Relaxed structures from a DFT study of these cases:
- the reaction N-H* + SiMe3(NMe2) → N-SiMe3* + HNMe2 (SiMe3(NMe2) = (dimethylamino)trimethylsilane) on amorphous Si3N4 with 4.3 NH2 and 4.3 NH per nm²
- (dimethylamino)trimethylsilane adsorbed on amorphous Si3N4 with 4.3 NH2 and 4.3 NH per nm²

They can include metastable forms and reference structures, such as a clean host or a free molecule. Learned potentials proposed many of the starting structures, and made any amorphous part.

A slab (C5H43N47Si32), relaxed in r2SCAN+rVV10 with the first 39 atoms held:
127
Lattice="10.7284 0 0 0.5929 10.8538 0 0 0 30" pbc="T T F"
H 2.188 4.547 6
H 5.754 2.33 6.18
H 10.494 4.26 6.169
H 3.997 7.335 6.398
H 6.981 8.052 6.418
H 3.483 2.948 6.589
H 6.258 10.457 6.727
H 5.228 4.858 6.786
Si 1.007 4.578 6.898
H 1.956 8.568 7.009
H 10.335 1.802 7.178
N 3.734 6.919 7.282
Si 5.192 1.868 7.478
N 3.711 2.662 7.536
N 8.811 6.255 7.483
H 2.967 10.382 7.474
N 5.474 0.144 7.553
H 8.732 0.884 7.606
H 11.187 8.916 7.608
N 0.959 6.191 7.706
Si 7.428 7.49 7.714
N 8.138 0.096 7.828
Si 4.791 5.75 7.882
Si 2.231 7.385 7.867
N 10.335 8.554 8.019
N 1.193 3.546 8.276
Si 10.277 6.88 8.401
N 3.258 10.443 8.433
Si 10.619 2.415 8.501
N 6.178 6.616 8.522
Si 6.696 0.455 8.708
N 6.376 2.136 8.84
Si 2.89 3.427 8.774
Si 9.291 9.658 8.783
Si 8.696 4.95 8.914
N 7.897 8.588 8.904
N 9.094 3.269 8.985
N 3.942 4.813 9.137
N 2.371 7.853 9.543
Si 2.254 0.796 9.613
N 0.533 1.136 9.563
Si 3.483 9.261 9.635
Si 7.498 3.029 9.836
N 9.806 5.958 9.787
N 7.271 4.738 9.886
N 3.074 2.261 9.995
N 4.979 8.642 10.032
Si 6.643 8.909 10.04
Si 6.425 6.199 10.215
N 7.096 10.527 10.343
N 9.639 10.516 10.321
Si 3.914 5.105 10.82
N 3.408 10.563 10.81
Si 10.519 0.266 10.903
Si 1.958 7.074 11.109
N 7.054 7.579 11.079
N 5.011 6.285 11.242
N 2.289 5.352 11.271
N 7.79 2.458 11.457
Si 10.032 5.742 11.45
Si 8.413 10.335 11.513
Si 3.649 2.451 11.617
N 4.629 3.796 11.594
Si 4.706 7.938 11.638
N 0.952 9.679 11.623
N 10.531 4.113 11.835
N 11.1 7.058 11.768
N 4.735 1.269 12.231
N 3.032 7.994 12.158
N 10.479 1.354 12.276
Si 9.433 2.776 12.278
Si 4.37 10.707 12.252
Si 1.468 4.264 12.399
Si 10.614 8.577 12.434
N 8.931 8.861 12.389
Si 6.444 1.777 12.534
H 5.07 4.052 12.468
N 8.706 6.001 12.499
N 2.224 2.694 12.58
Si 7.895 7.487 12.552
N 5.28 9.284 12.607
Si 2.133 9.364 12.847
N 7.377 0.395 12.901
Si 1.27 1.401 13.229
H 8.625 5.321 13.248
N 2.945 10.826 13.325
H 5.463 9.096 13.585
H 7.758 10.647 13.686
N 6.199 2.832 13.86
N 8.996 3.202 13.91
N 0.845 8.817 13.887
N 1.615 4.978 13.96
N 6.983 7.472 14.006
H 6.874 3.528 14.136
H 1.301 5.931 14.067
H 5.299 2.906 14.304
H 8.533 2.451 14.412
H 9.843 3.415 14.43
H 6.904 6.596 14.5
H 0.943 8.152 14.641
H 1.34 4.406 14.746
H 7.038 8.249 14.658
N 0.794 1.849 14.832
H 10.733 1.321 15.186
H 9.474 10.779 15.184
H 5.244 10.831 15.289
H 1.552 1.755 15.498
H 6.193 0.786 15.581
H 9.24 7.753 15.699
C 5.481 0.076 16
H 4.915 8.535 15.983
N 6.698 9.631 16.234
C 8.76 0.069 16.262
H 8.391 1.08 16.452
C 5.708 8.678 16.727
H 10.344 10.838 16.716
C 9.063 7.938 16.76
H 5.062 0.512 16.922
H 6.167 7.705 16.912
Si 8.268 9.608 17.02
H 8.471 7.11 17.154
H 10.028 7.919 17.274
H 5.233 9.016 17.66
C 8.088 9.93 18.858
H 7.01 0.037 19.05
H 7.491 9.155 19.344
H 9.063 9.95 19.352

A slab (C5H43N47Si32), relaxed in r2SCAN+rVV10 with the first 39 atoms held:
127
Lattice="10.7284 0 0 0.5929 10.8538 0 0 0 30" pbc="T T F"
H 2.188 4.547 6
H 5.754 2.33 6.18
H 10.494 4.26 6.169
H 3.997 7.335 6.398
H 6.981 8.052 6.418
H 3.483 2.948 6.589
H 6.258 10.457 6.727
H 5.228 4.858 6.786
Si 1.007 4.578 6.898
H 1.956 8.568 7.009
H 10.335 1.802 7.178
N 3.734 6.919 7.282
Si 5.192 1.868 7.478
N 3.711 2.662 7.536
N 8.811 6.255 7.483
H 2.967 10.382 7.474
N 5.474 0.144 7.553
H 8.732 0.884 7.606
H 11.187 8.916 7.608
N 0.959 6.191 7.706
Si 7.428 7.49 7.714
N 8.138 0.096 7.828
Si 4.791 5.75 7.882
Si 2.231 7.385 7.867
N 10.335 8.554 8.019
N 1.193 3.546 8.276
Si 10.277 6.88 8.401
N 3.258 10.443 8.433
Si 10.619 2.415 8.501
N 6.178 6.616 8.522
Si 6.696 0.455 8.708
N 6.376 2.136 8.84
Si 2.89 3.427 8.774
Si 9.291 9.658 8.783
Si 8.696 4.95 8.914
N 7.897 8.588 8.904
N 9.094 3.269 8.985
N 3.942 4.813 9.137
N 2.371 7.853 9.543
Si 2.254 0.796 9.613
N 0.533 1.137 9.564
Si 3.482 9.262 9.635
Si 7.497 3.029 9.836
N 9.805 5.958 9.787
N 7.272 4.738 9.887
N 3.073 2.261 9.996
N 4.979 8.644 10.035
Si 6.643 8.909 10.04
Si 6.425 6.199 10.215
N 7.096 10.527 10.343
N 9.639 10.517 10.321
Si 3.913 5.104 10.819
N 3.407 10.563 10.81
Si 10.518 0.266 10.903
Si 1.958 7.074 11.109
N 7.052 7.58 11.08
N 5.01 6.285 11.241
N 2.289 5.351 11.271
N 7.789 2.458 11.457
Si 10.032 5.742 11.45
Si 8.413 10.335 11.513
Si 3.65 2.45 11.617
N 4.63 3.796 11.594
Si 4.707 7.938 11.64
N 0.951 9.68 11.623
N 10.53 4.113 11.834
N 11.1 7.058 11.768
N 4.734 1.268 12.23
N 3.032 7.994 12.156
N 10.479 1.355 12.276
Si 9.432 2.776 12.278
Si 4.37 10.706 12.252
Si 1.467 4.264 12.399
Si 10.613 8.576 12.434
N 8.93 8.86 12.387
Si 6.443 1.776 12.534
H 5.066 4.058 12.469
N 8.709 6.003 12.503
N 2.225 2.694 12.581
Si 7.893 7.488 12.553
N 5.279 9.282 12.613
Si 2.132 9.363 12.847
N 7.376 0.394 12.901
Si 1.27 1.4 13.229
H 8.618 5.315 13.242
N 2.945 10.824 13.325
H 5.432 9.094 13.596
H 7.752 10.646 13.684
N 6.198 2.822 13.869
N 8.994 3.208 13.907
N 0.844 8.816 13.888
N 1.612 4.974 13.962
N 6.975 7.461 14.003
H 6.86 3.538 14.126
H 1.275 5.92 14.074
H 5.286 2.917 14.284
H 8.523 2.464 14.412
H 9.839 3.421 14.43
H 6.958 6.591 14.513
H 0.946 8.147 14.637
H 7.011 8.247 14.647
H 1.342 4.393 14.744
N 0.792 1.846 14.833
H 10.723 1.328 15.181
H 9.445 10.807 15.176
H 5.187 10.81 15.293
H 1.545 1.742 15.503
H 6.131 0.784 15.559
H 9.248 7.799 15.68
C 5.432 0.069 15.992
H 4.895 8.514 15.995
N 6.666 9.633 16.227
C 8.714 0.103 16.251
H 8.325 1.109 16.426
H 9.702 0.042 16.72
C 9.054 7.969 16.741
C 5.692 8.67 16.732
H 5.02 0.507 16.917
H 6.163 7.703 16.917
Si 8.239 9.628 17.007
H 8.465 7.13 17.116
H 10.013 7.953 17.268
H 5.219 9.005 17.667
C 8.058 9.947 18.846
H 6.965 0.046 19.04
H 7.476 9.162 19.335
H 9.034 9.983 19.336

A slab (C5H43N47Si32), relaxed in r2SCAN+rVV10 with the first 39 atoms held:
127
Lattice="10.7284 0 0 0.5929 10.8538 0 0 0 30" pbc="T T F"
H 2.188 4.547 6
H 5.754 2.33 6.18
H 10.494 4.26 6.169
H 3.997 7.335 6.398
H 6.981 8.052 6.418
H 3.483 2.948 6.589
H 6.258 10.457 6.727
H 5.228 4.858 6.786
Si 1.007 4.578 6.898
H 1.956 8.568 7.009
H 10.335 1.802 7.178
N 3.734 6.919 7.282
Si 5.192 1.868 7.478
N 3.711 2.662 7.536
N 8.811 6.255 7.483
H 2.967 10.382 7.474
N 5.474 0.144 7.553
H 8.732 0.884 7.606
H 11.187 8.916 7.608
N 0.959 6.191 7.706
Si 7.428 7.49 7.714
N 8.138 0.096 7.828
Si 4.791 5.75 7.882
Si 2.231 7.385 7.867
N 10.335 8.554 8.019
N 1.193 3.546 8.276
Si 10.277 6.88 8.401
N 3.258 10.443 8.433
Si 10.619 2.415 8.501
N 6.178 6.616 8.522
Si 6.696 0.455 8.708
N 6.376 2.136 8.84
Si 2.89 3.427 8.774
Si 9.291 9.658 8.783
Si 8.696 4.95 8.914
N 7.897 8.588 8.904
N 9.094 3.269 8.985
N 3.942 4.813 9.137
N 2.371 7.853 9.543
Si 2.261 0.795 9.616
N 0.539 1.138 9.563
Si 3.486 9.261 9.63
Si 7.496 3.03 9.836
N 9.802 5.961 9.786
N 7.273 4.74 9.889
N 3.076 2.262 9.999
N 4.979 8.627 10.006
Si 6.64 8.914 10.042
Si 6.425 6.2 10.217
N 7.101 10.53 10.344
N 9.645 10.521 10.315
Si 3.916 5.101 10.821
N 3.424 10.559 10.809
Si 10.525 0.268 10.9
Si 1.959 7.071 11.101
N 7.042 7.586 11.097
N 5.012 6.284 11.249
N 2.29 5.348 11.264
Si 10.031 5.741 11.448
N 7.786 2.461 11.456
Si 8.423 10.336 11.508
Si 3.653 2.449 11.623
N 4.632 3.795 11.598
Si 4.699 7.943 11.62
N 0.962 9.682 11.615
N 10.526 4.11 11.822
N 11.104 7.054 11.761
N 3.03 7.992 12.144
N 4.738 1.268 12.239
N 10.482 1.356 12.273
Si 9.431 2.774 12.275
Si 4.376 10.704 12.264
Si 1.461 4.265 12.387
Si 10.632 8.577 12.423
N 8.955 8.864 12.373
Si 6.448 1.773 12.536
H 5.077 4.043 12.473
N 8.71 6.009 12.504
Si 7.918 7.504 12.55
N 2.226 2.702 12.586
N 5.264 9.277 12.59
Si 2.142 9.366 12.843
N 7.385 0.391 12.893
Si 1.27 1.403 13.227
H 8.614 5.33 13.252
N 2.941 10.832 13.319
H 5.709 9.09 13.482
H 7.854 10.681 13.721
N 6.202 2.825 13.861
N 9.001 3.21 13.904
N 1.584 5.001 13.94
N 0.854 8.812 13.879
H 1.243 5.949 14.021
H 6.85 3.543 14.142
N 7.075 7.645 14.056
H 5.322 2.832 14.348
H 8.498 2.486 14.405
H 9.855 3.383 14.428
H 6.651 6.822 14.476
H 0.965 8.139 14.623
H 1.292 4.439 14.728
H 3.823 6.843 14.75
N 0.794 1.853 14.834
H 7.623 8.111 14.766
H 10.779 1.274 15.205
H 3.779 3.954 15.282
H 1.573 1.806 15.482
C 3.82 7.105 15.811
H 4.353 8.051 15.93
H 2.779 7.282 16.099
C 3.784 4.09 16.366
H 7.984 4.503 16.372
H 6.477 3.596 16.464
N 6.269 5.687 16.622
H 2.736 4.088 16.678
H 7.992 6.89 16.706
H 4.267 3.237 16.847
C 7.007 4.457 16.867
Si 4.532 5.732 16.855
H 6.47 7.756 16.967
C 6.999 6.822 17.167
H 7.187 4.279 17.941
H 7.149 6.743 18.255
C 4.13 6.058 18.66
H 3.05 6.064 18.824
H 4.515 7.026 18.991
H 4.558 5.292 19.312

A slab (C5H43N47Si32), relaxed in r2SCAN+rVV10 with the first 39 atoms held:
127
Lattice="10.7284 0 0 0.5929 10.8538 0 0 0 30" pbc="T T F"
H 2.188 4.547 6
H 5.754 2.33 6.18
H 10.494 4.26 6.169
H 3.997 7.335 6.398
H 6.981 8.052 6.418
H 3.483 2.948 6.589
H 6.258 10.457 6.727
H 5.228 4.858 6.786
Si 1.007 4.578 6.898
H 1.956 8.568 7.009
H 10.335 1.802 7.178
N 3.734 6.919 7.282
Si 5.192 1.868 7.478
N 3.711 2.662 7.536
N 8.811 6.255 7.483
H 2.967 10.382 7.474
N 5.474 0.144 7.553
H 8.732 0.884 7.606
H 11.187 8.916 7.608
N 0.959 6.191 7.706
Si 7.428 7.49 7.714
N 8.138 0.096 7.828
Si 4.791 5.75 7.882
Si 2.231 7.385 7.867
N 10.335 8.554 8.019
N 1.193 3.546 8.276
Si 10.277 6.88 8.401
N 3.258 10.443 8.433
Si 10.619 2.415 8.501
N 6.178 6.616 8.522
Si 6.696 0.455 8.708
N 6.376 2.136 8.84
Si 2.89 3.427 8.774
Si 9.291 9.658 8.783
Si 8.696 4.95 8.914
N 7.897 8.588 8.904
N 9.094 3.269 8.985
N 3.942 4.813 9.137
N 2.371 7.853 9.543
Si 2.259 0.794 9.616
N 0.537 1.138 9.565
Si 3.486 9.261 9.628
Si 7.496 3.03 9.838
N 9.804 5.959 9.787
N 7.274 4.74 9.891
N 3.076 2.261 9.996
N 4.979 8.625 9.997
Si 6.639 8.915 10.04
Si 6.427 6.201 10.216
N 7.099 10.529 10.344
N 9.642 10.517 10.318
Si 3.918 5.101 10.821
N 3.423 10.558 10.808
Si 10.52 0.27 10.901
Si 1.961 7.07 11.101
N 7.044 7.588 11.095
N 5.014 6.285 11.249
N 2.292 5.348 11.269
Si 10.035 5.743 11.45
N 7.786 2.463 11.46
Si 8.42 10.333 11.512
Si 3.652 2.45 11.619
N 4.633 3.794 11.596
Si 4.699 7.945 11.613
N 0.957 9.687 11.621
N 10.529 4.114 11.831
N 11.107 7.055 11.761
N 3.032 7.995 12.14
N 4.739 1.271 12.238
N 10.477 1.358 12.274
Si 9.432 2.778 12.276
Si 4.375 10.708 12.263
Si 1.467 4.264 12.396
Si 10.633 8.574 12.429
N 8.954 8.864 12.392
Si 6.446 1.776 12.542
H 5.074 4.039 12.475
N 8.722 6.019 12.51
N 2.224 2.698 12.579
Si 7.91 7.505 12.555
N 5.26 9.281 12.58
Si 2.145 9.368 12.836
N 7.381 0.392 12.896
Si 1.269 1.403 13.226
H 8.595 5.327 13.24
N 2.941 10.834 13.317
H 5.757 9.092 13.445
H 7.833 10.672 13.715
N 6.196 2.828 13.867
N 8.998 3.203 13.909
N 0.868 8.8 13.882
N 1.605 4.975 13.96
N 7.003 7.613 14.016
H 1.247 5.913 14.073
H 6.878 3.499 14.183
H 6.375 6.851 14.236
H 8.54 2.446 14.407
H 5.318 2.837 14.358
H 9.846 3.414 14.428
H 1.009 8.084 14.581
H 1.345 4.386 14.74
N 0.794 1.846 14.833
H 7.491 7.918 14.862
H 10.738 1.311 15.184
H 9.558 10.613 15.22
H 6.245 10.292 15.289
H 1.556 1.739 15.493
H 9.487 6.791 16.012
H 10.206 8.397 16.185
C 8.796 0.046 16.262
H 8.573 1.118 16.295
C 6.337 10.522 16.352
H 5.636 0.751 16.462
C 9.516 7.69 16.643
H 7.196 6.419 16.74
N 8.187 8.273 16.735
H 10.324 10.74 16.806
H 5.489 10.057 16.861
Si 7.977 9.976 17.059
C 7.235 7.346 17.325
H 6.232 7.776 17.33
H 9.916 7.391 17.625
H 7.497 7.072 18.358
C 7.975 10.331 18.9
H 7.255 0.545 19.095
H 7.162 9.807 19.409
H 8.913 10.02 19.366

A slab (C5H43N47Si32), relaxed in r2SCAN+rVV10 with the first 39 atoms held:
127
Lattice="10.7284 0 0 0.5929 10.8538 0 0 0 30" pbc="T T F"
H 2.188 4.547 6
H 5.754 2.33 6.18
H 10.494 4.26 6.169
H 3.997 7.335 6.398
H 6.981 8.052 6.418
H 3.483 2.948 6.589
H 6.258 10.457 6.727
H 5.228 4.858 6.786
Si 1.007 4.578 6.898
H 1.956 8.568 7.009
H 10.335 1.802 7.178
N 3.734 6.919 7.282
Si 5.192 1.868 7.478
N 3.711 2.662 7.536
N 8.811 6.255 7.483
H 2.967 10.382 7.474
N 5.474 0.144 7.553
H 8.732 0.884 7.606
H 11.187 8.916 7.608
N 0.959 6.191 7.706
Si 7.428 7.49 7.714
N 8.138 0.096 7.828
Si 4.791 5.75 7.882
Si 2.231 7.385 7.867
N 10.335 8.554 8.019
N 1.193 3.546 8.276
Si 10.277 6.88 8.401
N 3.258 10.443 8.433
Si 10.619 2.415 8.501
N 6.178 6.616 8.522
Si 6.696 0.455 8.708
N 6.376 2.136 8.84
Si 2.89 3.427 8.774
Si 9.291 9.658 8.783
Si 8.696 4.95 8.914
N 7.897 8.588 8.904
N 9.094 3.269 8.985
N 3.942 4.813 9.137
N 2.371 7.853 9.543
Si 2.261 0.795 9.616
N 0.539 1.138 9.562
Si 3.486 9.261 9.63
Si 7.496 3.03 9.836
N 9.801 5.962 9.787
N 7.273 4.74 9.889
N 3.076 2.262 9.999
N 4.979 8.627 10.005
Si 6.64 8.914 10.042
Si 6.425 6.2 10.217
N 7.101 10.53 10.344
N 9.645 10.521 10.314
Si 3.916 5.101 10.821
N 3.424 10.559 10.808
Si 10.525 0.267 10.899
Si 1.959 7.07 11.101
N 7.042 7.586 11.098
N 5.012 6.283 11.248
N 2.289 5.348 11.263
Si 10.03 5.742 11.448
N 7.787 2.46 11.455
Si 8.424 10.335 11.508
Si 3.652 2.45 11.623
N 4.631 3.795 11.599
Si 4.7 7.942 11.62
N 0.963 9.681 11.613
N 10.525 4.11 11.821
N 11.104 7.053 11.762
N 3.031 7.991 12.145
N 4.739 1.269 12.24
N 10.481 1.356 12.271
Si 9.431 2.774 12.273
Si 4.376 10.705 12.263
Si 1.46 4.264 12.385
Si 10.633 8.577 12.423
N 8.956 8.864 12.372
Si 6.449 1.773 12.535
H 5.08 4.039 12.473
N 8.709 6.01 12.505
N 2.224 2.702 12.585
Si 7.917 7.505 12.551
N 5.262 9.277 12.59
Si 2.142 9.367 12.842
N 7.385 0.39 12.893
Si 1.27 1.402 13.226
H 8.614 5.331 13.254
N 2.942 10.833 13.318
H 5.722 9.095 13.475
H 7.857 10.681 13.721
N 6.209 2.834 13.852
N 9.006 3.208 13.904
N 1.581 4.998 13.939
N 0.855 8.814 13.879
H 1.248 5.948 14.026
H 6.875 3.535 14.135
N 7.078 7.657 14.056
H 8.514 2.478 14.408
H 5.345 2.83 14.366
H 9.859 3.391 14.425
H 6.624 6.857 14.49
H 0.969 8.147 14.627
H 1.298 4.434 14.729
N 0.793 1.846 14.835
H 7.617 8.137 14.762
H 3.676 6.99 14.897
H 10.771 1.269 15.197
H 3.816 4.032 15.174
H 1.57 1.777 15.483
C 3.57 7.094 15.98
H 2.501 7.044 16.21
C 3.851 4.06 16.266
H 7.991 4.881 16.285
H 3.915 8.089 16.269
H 6.588 3.82 16.406
H 4.437 3.22 16.645
H 2.822 3.916 16.61
N 6.171 5.874 16.624
C 7.042 4.723 16.812
H 7.778 7.221 16.771
Si 4.445 5.718 16.888
H 6.18 7.949 16.989
C 6.782 7.063 17.2
H 7.279 4.54 17.873
H 6.911 6.986 18.292
C 4.057 5.841 18.721
H 2.983 5.741 18.902
H 4.37 6.801 19.139
H 4.56 5.053 19.289

A slab (C5H43N47Si32), relaxed in r2SCAN+rVV10 with the first 39 atoms held:
127
Lattice="10.7284 0 0 0.5929 10.8538 0 0 0 30" pbc="T T F"
H 2.188 4.547 6
H 5.754 2.33 6.18
H 10.494 4.26 6.169
H 3.997 7.335 6.398
H 6.981 8.052 6.418
H 3.483 2.948 6.589
H 6.258 10.457 6.727
H 5.228 4.858 6.786
Si 1.007 4.578 6.898
H 1.956 8.568 7.009
H 10.335 1.802 7.178
N 3.734 6.919 7.282
Si 5.192 1.868 7.478
N 3.711 2.662 7.536
N 8.811 6.255 7.483
H 2.967 10.382 7.474
N 5.474 0.144 7.553
H 8.732 0.884 7.606
H 11.187 8.916 7.608
N 0.959 6.191 7.706
Si 7.428 7.49 7.714
N 8.138 0.096 7.828
Si 4.791 5.75 7.882
Si 2.231 7.385 7.867
N 10.335 8.554 8.019
N 1.193 3.546 8.276
Si 10.277 6.88 8.401
N 3.258 10.443 8.433
Si 10.619 2.415 8.501
N 6.178 6.616 8.522
Si 6.696 0.455 8.708
N 6.376 2.136 8.84
Si 2.89 3.427 8.774
Si 9.291 9.658 8.783
Si 8.696 4.95 8.914
N 7.897 8.588 8.904
N 9.094 3.269 8.985
N 3.942 4.813 9.137
N 2.371 7.853 9.543
Si 2.262 0.795 9.616
N 0.54 1.138 9.561
Si 3.486 9.26 9.629
Si 7.496 3.029 9.837
N 9.801 5.963 9.787
N 7.275 4.741 9.893
N 3.077 2.262 9.999
N 4.979 8.623 9.994
Si 6.637 8.918 10.039
Si 6.423 6.2 10.217
N 7.102 10.531 10.343
N 9.646 10.522 10.313
Si 3.918 5.097 10.822
N 3.428 10.559 10.807
Si 10.526 0.269 10.897
Si 1.965 7.07 11.102
N 7.029 7.593 11.106
N 5.011 6.283 11.248
N 2.294 5.347 11.272
Si 10.036 5.742 11.447
N 7.789 2.456 11.455
Si 8.426 10.337 11.506
Si 3.655 2.449 11.623
N 4.635 3.793 11.596
Si 4.705 7.944 11.614
N 0.965 9.682 11.609
N 10.526 4.11 11.82
N 11.11 7.052 11.761
N 3.036 7.998 12.138
N 4.741 1.268 12.238
N 10.483 1.356 12.271
Si 9.433 2.773 12.272
Si 4.377 10.707 12.263
Si 1.46 4.261 12.389
Si 10.638 8.576 12.417
N 8.962 8.862 12.364
Si 6.45 1.771 12.539
H 5.088 4.028 12.472
N 8.726 6.022 12.513
Si 7.922 7.51 12.547
N 2.227 2.702 12.587
N 5.259 9.279 12.586
Si 2.143 9.368 12.838
N 7.383 0.384 12.894
Si 1.271 1.401 13.228
H 8.587 5.322 13.235
N 2.942 10.834 13.316
H 5.842 9.143 13.405
H 7.868 10.678 13.726
N 6.2 2.842 13.841
N 9.005 3.207 13.903
N 0.855 8.814 13.873
N 1.56 4.978 13.96
H 1.125 5.886 14.061
N 7.07 7.677 14.051
H 6.888 3.504 14.162
H 8.536 2.467 14.413
H 5.348 2.818 14.375
H 9.852 3.422 14.421
H 6.437 6.944 14.35
H 0.964 8.139 14.616
H 1.297 4.369 14.725
N 0.793 1.84 14.836
H 7.675 7.908 14.829
H 4.435 8.09 14.826
H 3.385 6.671 14.89
H 10.752 1.283 15.188
H 3.771 4.295 15.318
H 1.56 1.746 15.492
C 3.792 7.496 15.481
H 2.955 8.15 15.783
H 5.218 3.887 16.274
C 4.15 4.115 16.328
N 4.543 7.005 16.627
H 3.639 3.234 16.727
H 5.772 8.696 16.723
H 1.507 5.954 16.777
Si 3.881 5.605 17.42
C 5.129 8.097 17.379
C 2.039 5.808 17.72
H 4.374 8.783 17.8
H 1.612 4.924 18.202
H 5.741 7.722 18.199
H 1.827 6.67 18.358
H 5.842 5.28 18.916
C 4.761 5.358 19.049
H 4.419 4.429 19.512
H 4.564 6.167 19.755

A slab (C3H36N46Si32), relaxed in r2SCAN+rVV10 with the first 39 atoms held:
117
Lattice="10.7284 0 0 0.5929 10.8538 0 0 0 30" pbc="T T F"
H 2.188 4.547 6
H 5.754 2.33 6.18
H 10.494 4.261 6.169
H 3.997 7.335 6.398
H 6.981 8.052 6.417
H 3.483 2.948 6.589
H 6.258 10.457 6.727
H 5.228 4.859 6.786
Si 1.007 4.577 6.898
H 1.956 8.568 7.009
H 10.335 1.802 7.178
N 3.734 6.919 7.282
Si 5.192 1.868 7.478
N 3.711 2.662 7.536
N 8.811 6.255 7.483
H 2.967 10.382 7.474
N 5.474 0.144 7.553
H 8.732 0.884 7.606
H 11.187 8.916 7.608
N 0.959 6.191 7.706
Si 7.428 7.49 7.714
N 8.138 0.096 7.828
Si 4.791 5.75 7.882
Si 2.231 7.385 7.867
N 10.335 8.554 8.019
N 1.193 3.546 8.275
Si 10.277 6.88 8.401
N 3.258 10.443 8.433
Si 10.619 2.415 8.501
N 6.178 6.616 8.522
Si 6.697 0.455 8.707
N 6.376 2.136 8.839
Si 2.889 3.427 8.774
Si 9.291 9.658 8.783
Si 8.696 4.95 8.914
N 7.897 8.588 8.904
N 9.094 3.269 8.985
N 3.942 4.813 9.137
N 2.371 7.853 9.543
Si 2.253 0.796 9.611
N 0.534 1.142 9.565
Si 3.472 9.262 9.637
Si 7.492 3.033 9.843
N 9.796 5.97 9.79
N 7.276 4.75 9.899
N 3.075 2.261 9.993
N 4.976 8.641 9.984
Si 6.626 8.93 10.011
Si 6.409 6.204 10.221
N 7.103 10.533 10.341
N 9.648 10.517 10.304
Si 3.915 5.085 10.822
N 3.394 10.564 10.809
Si 10.522 0.264 10.899
Si 1.997 7.074 11.111
N 4.996 6.275 11.229
N 6.941 7.641 11.154
N 2.299 5.344 11.275
N 7.771 2.46 11.464
Si 10.051 5.75 11.451
Si 8.434 10.293 11.491
Si 3.64 2.439 11.62
N 4.633 3.78 11.608
Si 4.775 7.951 11.619
N 0.959 9.677 11.612
N 10.528 4.111 11.818
N 0.411 7.044 11.762
N 3.077 8.022 12.136
N 4.718 1.245 12.22
N 10.451 1.351 12.276
Si 9.422 2.784 12.27
N 8.97 8.82 12.321
Si 4.322 10.705 12.274
Si 1.463 4.262 12.397
Si 10.643 8.556 12.415
Si 6.424 1.74 12.524
H 5.029 4.049 12.5
N 8.745 6.038 12.519
N 2.208 2.687 12.575
Si 7.895 7.494 12.581
N 5.217 9.289 12.685
Si 2.138 9.36 12.844
H 6.181 9.58 12.822
N 7.27 0.283 12.858
Si 1.243 1.402 13.23
H 8.516 5.275 13.15
N 2.908 10.837 13.325
H 8.142 10.831 13.776
N 6.214 2.739 13.894
N 8.987 3.252 13.884
N 0.857 8.799 13.873
N 1.603 4.971 13.955
N 7.002 7.503 14.04
H 6.118 8.003 14.008
H 6.781 3.548 14.087
H 1.333 5.935 14.076
H 8.444 2.587 14.422
H 5.324 2.751 14.364
H 9.823 3.469 14.418
H 0.954 8.137 14.627
N 0.759 1.851 14.83
H 1.36 4.405 14.756
H 10.691 1.33 15.176
H 9.801 6.531 15.193
H 1.509 1.746 15.504
H 7.501 4.663 15.698
Si 7.45 7.137 15.678
H 9.678 8.232 15.672
H 5.845 5.253 15.931
C 9.305 7.226 15.877
C 6.893 5.427 16.189
H 6.944 9.416 16.52
H 5.521 8.38 16.619
C 6.606 8.405 16.761
H 9.593 6.955 16.896
H 7 5.284 17.268
H 6.803 8.228 17.82
